Relaxed structures from a DFT study of Si at the coincidence interface of Ru(0001) with O-terminated α-quartz SiO2(0001)

They can include metastable forms and reference structures, such as a clean host or a free molecule. Learned potentials proposed many of the starting structures, and made any amorphous part.

A periodic cell (O48Ru90Si21), relaxed in r2SCAN with the first 25 atoms held:
159
Lattice="9.4652 2.342 0 -6.7608 7.0261 0 0.3336 -0.0335 25.4261" pbc="T T T"
Si 2.09 1.326 21.896
Si 6.592 3.058 21.914
Si 3.557 6.033 21.892
Si -1.089 5.077 21.99
O 6.552 4.449 22.728
O 3.452 4.636 22.679
O 1.813 2.608 22.83
O -4.709 7.048 22.891
O 6.249 1.89 23.028
O -1.665 6.231 23.013
O 3.222 7.204 22.991
O -0.812 3.856 23.058
Ru -3.401 7.061 24.588
Ru -0.599 7.055 24.646
Ru 7.449 2.318 24.739
Ru -0.624 2.4 24.715
Ru 2.076 2.408 24.726
Ru 4.856 2.367 24.683
Ru -1.95 4.682 24.677
Ru 0.694 4.678 24.705
Ru 3.458 4.68 24.659
Ru 6.185 4.686 24.655
Ru 2.101 7.044 24.679
Ru -5.979 7.071 24.673
Ru 4.692 7.06 24.674
Ru 1.759 0.833 1.286
Ru -2.323 3.177 1.298
Ru 0.397 3.176 1.322
Ru 3.112 3.181 1.301
Ru 5.802 3.203 1.314
Ru 8.518 3.176 1.295
Ru -3.665 5.538 1.262
Ru -0.966 5.54 1.286
Ru 1.749 5.519 1.275
Ru 4.458 5.523 1.275
Ru -2.305 7.857 1.275
Ru 0.396 7.863 1.326
Ru 3.082 7.871 1.309
Ru -0.962 2.403 3.442
Ru 1.752 2.404 3.423
Ru 4.444 2.404 3.421
Ru 7.157 2.414 3.439
Ru -2.326 4.748 3.414
Ru 3.098 4.745 3.449
Ru 0.4 4.75 3.417
Ru 5.788 4.753 3.433
Ru -6.367 7.094 3.432
Ru -3.66 7.088 3.428
Ru -0.964 7.09 3.427
Ru 1.745 7.08 3.426
Ru 4.449 7.086 3.414
Ru 1.746 0.837 5.569
Ru -2.32 3.186 5.556
Ru 0.392 3.187 5.579
Ru 3.096 3.185 5.575
Ru 5.793 3.188 5.588
Ru 8.506 3.183 5.569
Ru -3.668 5.53 5.563
Ru -0.966 5.525 5.56
Ru 1.74 5.524 5.566
Ru 4.444 5.531 5.567
Ru -2.317 7.867 5.56
Ru 0.387 7.868 5.555
Ru 3.095 7.866 5.588
Ru 0.395 0.065 7.704
Ru -0.973 2.405 7.695
Ru 1.739 2.399 7.694
Ru 4.449 2.402 7.697
Ru 7.14 2.408 7.695
Ru -2.312 4.743 7.697
Ru 0.384 4.747 7.693
Ru 3.093 4.749 7.718
Ru 5.781 4.742 7.706
Ru -3.671 7.078 7.713
Ru -0.968 7.083 7.693
Ru 1.734 7.088 7.69
Ru 4.451 7.085 7.7
Ru 1.775 0.824 9.84
Ru -2.338 3.166 9.803
Ru 0.37 3.169 9.818
Ru 3.074 3.214 9.821
Ru 8.487 3.194 9.808
Ru 1.768 5.516 9.816
Ru -2.342 7.834 9.806
Ru 0.349 7.875 9.814
Ru 3.083 7.851 9.799
Ru 5.783 3.2 9.872
Ru -3.644 5.535 9.853
Ru -0.978 5.541 9.852
Ru 4.397 5.493 9.85
Ru 0.338 0.035 11.802
Ru 4.434 2.349 11.828
Ru 1.692 2.402 11.848
Ru 0.444 4.709 11.797
Ru 1.658 7.108 11.812
Ru 4.434 7.146 11.835
Ru -0.957 2.405 11.863
Ru 7.218 2.408 11.867
Ru -2.316 4.62 11.865
Ru -0.948 7.102 11.931
Ru 5.554 4.77 12.018
Ru -3.731 6.995 12.125
Si 3.369 4.134 13.068
O 4.36 1.114 13.521
O 1.893 4.863 13.506
O 8.95 2.181 13.61
O -3.077 3.58 13.568
O 0.421 6.912 13.624
O -4.526 5.74 13.708
O -0.665 2.439 13.823
O 3.622 3.469 14.549
Si -0.249 1.095 14.615
Si -3.71 4.654 14.622
Si 1.122 5.857 14.621
Si 4.425 2.092 14.852
O 1.297 1.286 15.1
O 5.946 2.501 15.178
O -2.497 5.36 15.419
O 0.103 5.02 15.539
O 2.258 6.517 15.535
O 4.825 6.207 15.683
O 8.395 3.079 15.965
O 3.709 1.384 16.107
Si -1.27 4.989 16.406
Si 2.13 1.287 16.485
Si 6.93 2.646 16.455
Si 3.46 6.085 16.533
O -1.463 3.53 17.058
O 3.228 4.595 17.091
O 0.161 8.24 17.182
O -4.855 6.938 17.267
O 1.693 2.52 17.436
O 6.457 3.779 17.508
O -1.236 6.069 17.596
O 3.453 7.037 17.818
Si -2.213 2.667 18.205
Si 2.38 3.772 18.193
Si -0.669 7.407 18.284
Si -5.519 6.083 18.455
O 4.855 1.201 18.898
O 1.238 4.691 18.881
O 6.128 5.897 18.939
O 2.629 9.125 19.06
O -1.132 2.147 19.289
O 3.35 3.283 19.37
O 0.363 7.075 19.472
O -4.378 5.852 19.582
Si 4.323 2.203 20.045
Si -0.431 0.937 20.101
Si 1.158 5.809 20.054
Si -3.569 4.577 20.166
O 2.625 6.2 20.576
O 0.97 1.393 20.736
O 5.55 3.014 20.691
O -2.115 4.945 20.764
O 3.542 1.366 21.178
O 8.059 2.767 21.28
O 0.365 5.322 21.367
O 5.057 6.278 21.361

A periodic cell (O48Ru91Si21), relaxed in r2SCAN with the first 25 atoms held:
160
Lattice="9.4652 2.342 0 -6.7608 7.0261 0 0.3336 -0.0335 25.4261" pbc="T T T"
Si 2.09 1.326 21.896
Si 6.592 3.058 21.914
Si 3.557 6.033 21.892
Si -1.089 5.077 21.99
O 6.552 4.449 22.728
O 3.452 4.636 22.679
O 1.813 2.608 22.83
O -4.709 7.048 22.891
O 6.249 1.89 23.028
O -1.665 6.231 23.013
O 3.222 7.204 22.991
O -0.812 3.856 23.058
Ru -3.401 7.061 24.588
Ru -0.599 7.055 24.646
Ru 7.449 2.318 24.739
Ru -0.624 2.4 24.715
Ru 2.076 2.408 24.726
Ru 4.856 2.367 24.683
Ru -1.95 4.682 24.677
Ru 0.694 4.678 24.705
Ru 3.458 4.68 24.659
Ru 6.185 4.686 24.655
Ru 2.101 7.044 24.679
Ru -5.979 7.071 24.673
Ru 4.692 7.06 24.674
Ru 1.754 0.836 1.284
Ru -2.328 3.183 1.296
Ru 0.392 3.18 1.318
Ru 3.107 3.183 1.298
Ru 5.797 3.206 1.31
Ru 8.514 3.18 1.29
Ru -3.671 5.541 1.257
Ru -0.969 5.544 1.28
Ru 1.744 5.523 1.272
Ru 4.453 5.529 1.272
Ru -2.309 7.862 1.271
Ru 0.391 7.867 1.323
Ru 3.077 7.876 1.298
Ru -0.976 2.411 3.433
Ru 1.741 2.411 3.419
Ru 4.433 2.412 3.422
Ru 7.146 2.422 3.429
Ru -2.337 4.756 3.402
Ru 0.388 4.762 3.416
Ru 3.086 4.757 3.42
Ru 5.779 4.766 3.419
Ru -6.379 7.103 3.426
Ru -3.672 7.098 3.411
Ru -0.974 7.098 3.416
Ru 1.734 7.088 3.423
Ru 4.436 7.097 3.421
Ru -3.691 5.542 5.55
Ru -0.985 5.54 5.547
Ru -2.335 7.883 5.544
Ru 1.723 0.857 5.569
Ru -2.338 3.203 5.553
Ru 0.368 3.203 5.553
Ru 3.074 3.202 5.551
Ru 5.773 3.201 5.56
Ru 8.484 3.201 5.553
Ru 1.724 5.54 5.561
Ru 4.424 5.546 5.56
Ru 0.369 7.885 5.555
Ru 3.074 7.882 5.56
Ru 0.363 0.087 7.685
Ru -0.997 2.43 7.686
Ru 1.704 2.426 7.679
Ru 4.413 2.429 7.686
Ru 7.118 2.429 7.677
Ru -2.343 4.769 7.676
Ru 0.35 4.77 7.685
Ru 3.061 4.764 7.684
Ru 5.764 4.764 7.689
Ru -3.704 7.113 7.664
Ru -0.989 7.111 7.666
Ru 1.708 7.11 7.683
Ru 4.412 7.108 7.695
Ru 1.728 0.867 9.829
Ru -2.35 3.212 9.808
Ru 0.326 3.211 9.811
Ru 3.063 3.217 9.819
Ru 5.745 3.197 9.84
Ru 8.453 3.228 9.796
Ru 1.711 5.547 9.818
Ru 4.394 5.547 9.82
Ru -3.708 5.576 9.8
Ru -1.003 5.567 9.818
Ru -2.349 7.885 9.785
Ru 0.344 7.898 9.814
Ru 3.058 7.882 9.81
Ru 0.333 0.123 11.791
Ru 1.672 2.453 11.823
Ru 7.12 2.45 11.824
Ru -2.392 4.756 11.824
Ru 0.361 4.775 11.834
Ru 5.771 4.803 11.832
Ru 1.634 7.093 11.848
Ru -1.018 2.425 11.886
Ru 4.387 2.45 11.926
Ru 2.978 4.754 11.874
Ru -3.677 7.149 11.867
Ru 4.438 7.102 11.939
Ru -1.013 7.153 11.856
O -3.601 3.99 13.461
O -2.143 7.933 13.515
O 1.478 4.482 13.583
O 9.404 2.355 13.844
O 4.029 3.366 13.759
Si 3.155 7.812 13.809
O -1.061 2.404 13.933
O 1.711 7.041 14.189
Si 4.585 2.136 14.644
Si -0.267 1.34 14.804
Si 1.426 5.519 14.819
Si -3.836 4.501 14.99
O 4.285 7.778 14.977
O 1.218 1.775 15.245
O 6.068 2.533 15.167
O -2.563 5.317 15.517
O 0.027 5.411 15.597
O 3.713 1.673 15.926
O 2.63 5.345 15.852
O 5.232 5.672 16.033
O 8.478 3.003 16.079
Si 2.204 1.563 16.51
Si 6.967 2.631 16.509
Si -1.279 5.089 16.485
Si 3.832 5.729 16.859
O -1.32 3.578 17.07
O 0.094 8.226 17.227
O -4.786 7.195 17.275
O 1.877 2.762 17.524
O 6.573 3.781 17.561
O 3.593 7.149 17.579
O -1.378 6.122 17.718
O 3.784 4.564 17.95
Si -2.105 2.699 18.202
Si -5.447 6.167 18.338
Si -0.784 7.48 18.355
Si 2.467 3.843 18.545
O 4.74 1.347 18.889
O 1.265 4.868 18.889
O 6.224 5.934 18.906
O 2.661 9.109 18.991
O -1.024 2.177 19.284
O -4.333 5.865 19.48
O 0.222 7.169 19.579
O 3.02 3.159 19.876
Si -0.405 0.901 20.066
Si -3.554 4.6 20.127
Si 1.116 5.936 20.104
Si 4.255 2.176 20.199
O 2.592 6.307 20.606
O 0.994 1.314 20.727
O 5.505 3.026 20.729
O -2.118 4.966 20.768
O 8.032 2.757 21.213
O 3.609 1.211 21.308
O 5.034 6.278 21.286
O 0.371 5.339 21.392

A periodic cell (O48Ru91Si21), relaxed in r2SCAN with the first 25 atoms held:
160
Lattice="9.4652 2.342 0 -6.7608 7.0261 0 0.3336 -0.0335 25.4261" pbc="T T T"
Si 2.09 1.326 21.896
Si 6.592 3.058 21.914
Si 3.557 6.033 21.892
Si -1.089 5.077 21.99
O 6.552 4.449 22.728
O 3.452 4.636 22.679
O 1.813 2.608 22.83
O -4.709 7.048 22.891
O 6.249 1.89 23.028
O -1.665 6.231 23.013
O 3.222 7.204 22.991
O -0.812 3.856 23.058
Ru -3.401 7.061 24.588
Ru -0.599 7.055 24.646
Ru 7.449 2.318 24.739
Ru -0.624 2.4 24.715
Ru 2.076 2.408 24.726
Ru 4.856 2.367 24.683
Ru -1.95 4.682 24.677
Ru 0.694 4.678 24.705
Ru 3.458 4.68 24.659
Ru 6.185 4.686 24.655
Ru 2.101 7.044 24.679
Ru -5.979 7.071 24.673
Ru 4.692 7.06 24.674
Ru 1.768 0.824 1.283
Ru -2.314 3.17 1.297
Ru 0.405 3.167 1.32
Ru 3.119 3.172 1.3
Ru 5.811 3.193 1.313
Ru 8.526 3.168 1.291
Ru -3.657 5.529 1.257
Ru -0.957 5.532 1.282
Ru 1.756 5.51 1.274
Ru 4.464 5.516 1.275
Ru -2.297 7.85 1.273
Ru 0.404 7.854 1.323
Ru 3.091 7.862 1.307
Ru -0.944 2.382 3.437
Ru 1.771 2.383 3.424
Ru 4.462 2.382 3.419
Ru 7.177 2.394 3.435
Ru -2.307 4.731 3.409
Ru 0.417 4.733 3.417
Ru 3.117 4.727 3.428
Ru 5.808 4.738 3.426
Ru -6.349 7.075 3.426
Ru -3.64 7.07 3.418
Ru -0.944 7.069 3.421
Ru 1.761 7.059 3.426
Ru 4.47 7.066 3.415
Ru 1.776 0.805 5.56
Ru -2.289 3.157 5.556
Ru 0.419 3.155 5.56
Ru 3.124 3.152 5.562
Ru 5.826 3.153 5.562
Ru 8.534 3.151 5.558
Ru -3.64 5.496 5.552
Ru -0.936 5.494 5.557
Ru 1.768 5.492 5.561
Ru 4.476 5.499 5.559
Ru -2.287 7.836 5.556
Ru 0.416 7.834 5.555
Ru 3.124 7.832 5.566
Ru -0.934 2.358 7.689
Ru 1.775 2.351 7.686
Ru 4.494 2.355 7.689
Ru 7.187 2.362 7.689
Ru -2.27 4.703 7.699
Ru 0.415 4.707 7.688
Ru 3.135 4.711 7.689
Ru 5.835 4.698 7.694
Ru -6.336 7.047 7.681
Ru -3.619 7.035 7.697
Ru -0.933 7.036 7.692
Ru 1.776 7.043 7.69
Ru 4.49 7.046 7.696
Ru 1.81 0.743 9.793
Ru -2.279 3.124 9.825
Ru 0.409 3.131 9.786
Ru 3.147 3.147 9.78
Ru 5.838 3.132 9.849
Ru 8.547 3.14 9.813
Ru -3.608 5.482 9.847
Ru 1.795 5.465 9.818
Ru 4.484 5.471 9.832
Ru -2.282 7.807 9.831
Ru 0.42 7.807 9.819
Ru 3.123 7.804 9.804
Ru -0.93 5.489 9.873
Ru 1.776 2.335 11.768
Ru 4.454 2.334 11.834
Ru 7.224 2.359 11.836
Ru 0.466 4.643 11.838
Ru 3.173 4.675 11.842
Ru -6.375 7.013 11.815
Ru 1.742 6.99 11.85
Ru 4.455 7.08 11.837
Ru -0.907 2.341 11.865
Ru -2.3 4.598 11.888
Ru 5.83 4.74 11.904
Ru -0.882 7.05 11.931
Ru -3.625 7.003 12.027
O 4.463 1.171 13.583
O -3.144 3.63 13.635
O 0.551 6.918 13.617
O -4.461 5.834 13.657
O 2.499 9.113 13.728
O -0.961 2.288 13.875
Si 1.756 2.956 13.964
O 0.93 4.358 14.147
Si -0.386 1.027 14.647
Si -4.016 4.597 14.617
O 3.207 3.264 14.664
Si 0.61 5.829 14.801
Si 4.331 2.098 14.906
O 1.158 1.713 15.185
O 4.175 6.13 15.218
O 5.746 2.745 15.304
O -0.834 5.631 15.438
O 1.685 6.17 15.931
O 8.323 2.92 15.997
O -3.249 5.093 15.958
O 3.639 1.249 16.119
Si 6.819 2.624 16.516
Si 3.191 5.981 16.477
Si 2.096 1.355 16.583
Si -1.776 5.072 16.603
O -1.442 3.563 17.111
O -0.096 8.167 17.12
O 3.319 4.53 17.181
O -5.142 6.992 17.151
O 1.747 2.531 17.607
O 6.518 3.74 17.63
O 3.421 7.018 17.679
O -1.598 6.064 17.86
Si -2.157 2.658 18.263
Si 2.399 3.837 18.312
Si -0.862 7.42 18.337
Si 3.862 8.382 18.379
O 1.229 4.813 18.842
O 4.732 1.349 18.888
O 6.164 5.872 18.971
O 2.572 9.042 19.083
O -1.046 2.147 19.313
O -4.386 5.831 19.432
O 0.24 7.125 19.481
O 3.272 3.409 19.578
Si -0.415 0.89 20.113
Si 4.283 2.284 20.118
Si -3.574 4.607 20.137
Si 1.117 5.894 20.054
O 2.586 6.267 20.591
O 1.009 1.324 20.705
O 5.567 3.047 20.686
O -2.141 4.992 20.771
O 3.566 1.376 21.229
O 8.063 2.759 21.292
O 0.353 5.326 21.347
O 5.031 6.318 21.321

A slab (O48Ru90Si21), relaxed in r2SCAN with the first 25 atoms held:
159
Lattice="9.4652 2.342 0 -6.7608 7.0261 0 0 0 37.14" pbc="T T F"
Si 2.09 1.326 15.209
Si 6.592 3.058 15.228
Si 3.557 6.033 15.206
Si -1.089 5.077 15.303
O 6.552 4.449 16.041
O 3.452 4.636 15.992
O 1.813 2.608 16.143
O -4.709 7.048 16.205
O 6.249 1.89 16.342
O -1.665 6.231 16.326
O 3.222 7.204 16.305
O -0.812 3.856 16.372
Ru -3.401 7.061 17.901
Ru -0.624 2.4 18.028
Ru 2.076 2.408 18.04
Ru 4.856 2.367 17.996
Ru -1.95 4.682 17.99
Ru 0.694 4.678 18.018
Ru 3.458 4.68 17.973
Ru 6.185 4.686 17.969
Ru 2.101 7.044 17.993
Ru -5.979 7.071 17.987
Ru -0.599 7.055 17.959
Ru 4.692 7.06 17.988
Ru 7.449 2.318 18.052
O -1.027 1.631 6.494
O 3.565 2.669 6.601
O -4.173 4.884 6.569
O 0.58 6.055 6.557
O -0.002 7.231 7.495
O -1.491 2.722 7.588
O 3.098 3.804 7.646
O -4.783 6.004 7.559
Si -0.613 1.429 8.045
Si 4.043 2.577 8.145
Si -3.844 4.815 8.15
Si 0.901 6.045 8.142
O 0.886 1.579 8.557
O 5.555 2.834 8.574
O -2.419 5.2 8.749
O 2.344 6.385 8.731
O 8.147 2.682 8.994
O 4.934 6.062 9.122
O 3.42 1.505 9.177
O 0.186 5.011 9.156
Si 6.693 2.539 9.673
Si 1.92 1.338 9.765
Si -1.275 4.869 9.831
Si 3.468 5.969 9.804
O -0.184 8.071 10.274
O -1.437 3.367 10.401
O 3.211 4.478 10.377
O -4.976 6.907 10.442
O 1.649 2.444 10.917
O 6.554 3.591 10.897
O -1.415 5.907 11.069
O 3.398 6.966 11.072
Si 2.36 3.743 11.55
Si -2.201 2.536 11.561
Si -0.809 7.319 11.563
Si -5.543 6.021 11.675
O 1.245 4.709 12.206
O -1.982 8.205 12.214
O 6.136 5.781 12.272
O 2.643 9.062 12.371
O -1.115 2.091 12.665
O 3.358 3.322 12.734
O -4.343 5.785 12.748
O 0.353 7.098 12.669
Si 1.144 5.862 13.34
Si -0.417 0.858 13.432
Si 4.316 2.205 13.369
Si -3.562 4.538 13.434
O 2.6 6.241 13.905
O 0.983 1.334 14.05
O 5.572 2.992 13.991
O -2.129 4.922 14.083
O 3.552 1.375 14.518
O 8.068 2.717 14.624
O 5.04 6.297 14.646
O 0.337 5.393 14.656
Ru -0.608 0.8 20.034
Ru 2.095 0.8 20.025
Ru -1.985 3.145 20.042
Ru 3.448 3.148 20.047
Ru -3.328 5.506 20.004
Ru -0.628 5.507 20.025
Ru 2.084 5.486 20.019
Ru 4.795 5.492 20.021
Ru -1.966 7.826 20.02
Ru 3.42 7.841 20.044
Ru 0.734 3.142 20.062
Ru 6.14 3.169 20.057
Ru 0.733 7.832 20.068
Ru -0.622 2.37 22.182
Ru 2.09 2.371 22.171
Ru 4.786 2.37 22.168
Ru 7.499 2.38 22.183
Ru -1.984 4.718 22.16
Ru 0.739 4.719 22.169
Ru 3.437 4.715 22.174
Ru 6.13 4.726 22.173
Ru 2.083 7.049 22.17
Ru -6.028 7.064 22.193
Ru -3.32 7.056 22.162
Ru -0.623 7.057 22.171
Ru 4.792 7.055 22.163
Ru -0.617 0.811 24.318
Ru 2.087 0.811 24.321
Ru -1.972 3.157 24.317
Ru 0.732 3.156 24.33
Ru 3.439 3.158 24.317
Ru 6.137 3.155 24.323
Ru -3.325 5.497 24.323
Ru -0.622 5.495 24.315
Ru 2.084 5.494 24.318
Ru 4.789 5.497 24.317
Ru -1.97 7.838 24.318
Ru 0.731 7.837 24.327
Ru 3.438 7.837 24.32
Ru -0.62 2.381 26.445
Ru 2.084 2.382 26.445
Ru 7.486 2.369 26.447
Ru -3.318 7.054 26.442
Ru 2.081 7.058 26.441
Ru 4.796 7.057 26.443
Ru 4.789 2.374 26.458
Ru -1.977 4.717 26.455
Ru 0.733 4.711 26.456
Ru 3.438 4.718 26.462
Ru 6.142 4.716 26.456
Ru -6.026 7.058 26.459
Ru -0.617 7.063 26.455
Ru -0.617 0.81 28.547
Ru 2.082 0.813 28.547
Ru 3.437 7.842 28.55
Ru 3.437 3.146 28.598
Ru -1.968 3.154 28.597
Ru 0.731 3.159 28.594
Ru 6.148 3.162 28.599
Ru -3.319 5.496 28.594
Ru -0.621 5.498 28.588
Ru 2.084 5.502 28.596
Ru 4.78 5.501 28.597
Ru -1.974 7.836 28.599
Ru 0.729 7.835 28.593
Ru -0.629 2.37 30.646
Ru 2.083 2.376 30.646
Ru 4.838 2.378 30.64
Ru 7.492 2.373 30.646
Ru -1.949 4.687 30.644
Ru 0.749 4.748 30.643
Ru 3.414 4.673 30.642
Ru 6.114 4.758 30.64
Si -6.029 7.061 30.618
Ru -3.323 7.067 30.646
Ru -0.658 7.055 30.644
Ru 2.094 7.056 30.644
Ru 4.789 7.061 30.646

A slab (O48Ru91Si21), relaxed in r2SCAN with the first 25 atoms held:
160
Lattice="9.4652 2.342 0 -6.7608 7.0261 0 0 0 37.14" pbc="T T F"
Si 2.09 1.326 15.209
Si 6.592 3.058 15.228
Si 3.557 6.033 15.206
Si -1.089 5.077 15.303
O 6.552 4.449 16.041
O 3.452 4.636 15.992
O 1.813 2.608 16.143
O -4.709 7.048 16.205
O 6.249 1.89 16.342
O -1.665 6.231 16.326
O 3.222 7.204 16.305
O -0.812 3.856 16.372
Ru -3.401 7.061 17.901
Ru -0.624 2.4 18.028
Ru 2.076 2.408 18.04
Ru 4.856 2.367 17.996
Ru -1.95 4.682 17.99
Ru 0.694 4.678 18.018
Ru 3.458 4.68 17.973
Ru 6.185 4.686 17.969
Ru 2.101 7.044 17.993
Ru -5.979 7.071 17.987
Ru -0.599 7.055 17.959
Ru 4.692 7.06 17.988
Ru 7.449 2.318 18.052
O -1.029 1.629 6.491
O 3.561 2.668 6.6
O -4.174 4.887 6.569
O 0.581 6.056 6.554
O -0.005 7.227 7.494
O -1.494 2.721 7.584
O 3.094 3.803 7.644
O -4.785 6.004 7.56
Si -0.616 1.429 8.042
Si 4.039 2.576 8.144
Si -3.846 4.814 8.149
Si 0.899 6.042 8.14
O 0.883 1.578 8.555
O 5.551 2.834 8.573
O 2.34 6.383 8.732
O -2.421 5.199 8.751
O 8.143 2.682 8.991
O 0.184 5.005 9.149
O 4.931 6.06 9.119
O 3.416 1.504 9.176
Si 6.689 2.538 9.671
Si 1.916 1.337 9.764
Si -1.275 4.866 9.829
Si 3.467 5.968 9.804
O -0.187 8.07 10.271
O -1.438 3.364 10.398
O 3.208 4.476 10.375
O -4.979 6.906 10.441
O 1.645 2.443 10.915
O 6.552 3.589 10.897
O -1.411 5.904 11.068
O 3.398 6.965 11.071
Si 2.36 3.74 11.549
Si -2.201 2.534 11.56
Si -0.807 7.317 11.562
Si -5.544 6.019 11.675
O 1.246 4.705 12.208
O -1.98 8.2 12.216
O 6.137 5.779 12.272
O 2.643 9.059 12.373
O -1.114 2.088 12.662
O 3.36 3.317 12.729
O -4.342 5.783 12.746
O 0.357 7.096 12.665
Si 1.145 5.86 13.339
Si -0.416 0.857 13.432
Si 4.317 2.202 13.368
Si -3.561 4.537 13.433
O 2.601 6.24 13.905
O 0.984 1.334 14.049
O 5.572 2.99 13.991
O -2.129 4.922 14.083
O 3.552 1.374 14.519
O 8.068 2.717 14.624
O 5.039 6.296 14.645
O 0.336 5.395 14.656
Ru -0.611 0.802 20.036
Ru 2.095 0.801 20.027
Ru -1.985 3.144 20.041
Ru 3.447 3.147 20.045
Ru -3.328 5.505 20.004
Ru -0.628 5.506 20.024
Ru 2.084 5.486 20.018
Ru 4.794 5.492 20.018
Ru -1.967 7.827 20.02
Ru 3.418 7.838 20.049
Ru 0.734 3.143 20.062
Ru 6.14 3.169 20.056
Ru 0.733 7.831 20.069
Ru -0.625 2.37 22.183
Ru 2.091 2.372 22.175
Ru 4.784 2.37 22.17
Ru 7.497 2.381 22.187
Ru -1.985 4.718 22.158
Ru 0.739 4.718 22.169
Ru 3.436 4.715 22.177
Ru 6.129 4.724 22.175
Ru 2.083 7.048 22.173
Ru -6.03 7.063 22.178
Ru -3.321 7.057 22.164
Ru -0.624 7.056 22.169
Ru 4.79 7.054 22.165
Ru -0.618 0.811 24.321
Ru 2.085 0.813 24.317
Ru -1.973 3.155 24.32
Ru 0.731 3.155 24.324
Ru 3.434 3.156 24.321
Ru 6.138 3.155 24.326
Ru -3.327 5.498 24.315
Ru -0.621 5.494 24.307
Ru 2.083 5.493 24.322
Ru 4.783 5.497 24.313
Ru -1.974 7.835 24.321
Ru 0.729 7.838 24.32
Ru 3.436 7.836 24.324
Ru 4.786 2.373 26.449
Ru -1.973 4.717 26.447
Ru 6.139 4.718 26.448
Ru -3.326 7.058 26.449
Ru -0.622 7.057 26.448
Ru 2.084 7.056 26.448
Ru 4.786 7.058 26.449
Ru -0.621 2.376 26.452
Ru 2.083 2.377 26.465
Ru 7.491 2.373 26.456
Ru 0.731 4.715 26.462
Ru 3.434 4.714 26.468
Ru -6.029 7.058 26.452
Ru -0.62 0.813 28.589
Ru 2.083 0.806 28.567
Ru -1.971 3.155 28.591
Ru 0.729 3.154 28.592
Ru 3.436 3.153 28.591
Ru 6.138 3.157 28.589
Ru -3.326 5.496 28.594
Ru -0.629 5.501 28.567
Ru 2.084 5.5 28.589
Ru 4.795 5.501 28.565
Ru -1.974 7.841 28.592
Ru 0.73 7.837 28.59
Ru 3.432 7.837 28.593
Ru -0.64 2.366 30.641
Ru 4.804 2.367 30.642
Ru 7.491 2.375 30.634
Ru -1.971 4.713 30.631
Ru 6.142 4.712 30.631
Ru -6.034 7.058 30.63
Ru -3.322 7.064 30.631
Ru -0.624 7.063 30.63
Ru 2.085 7.078 30.641
Ru 4.777 7.059 30.631
Ru 2.082 2.334 30.695
Ru 0.693 4.734 30.693
Ru 3.471 4.74 30.696
Si 2.083 3.94 32.434
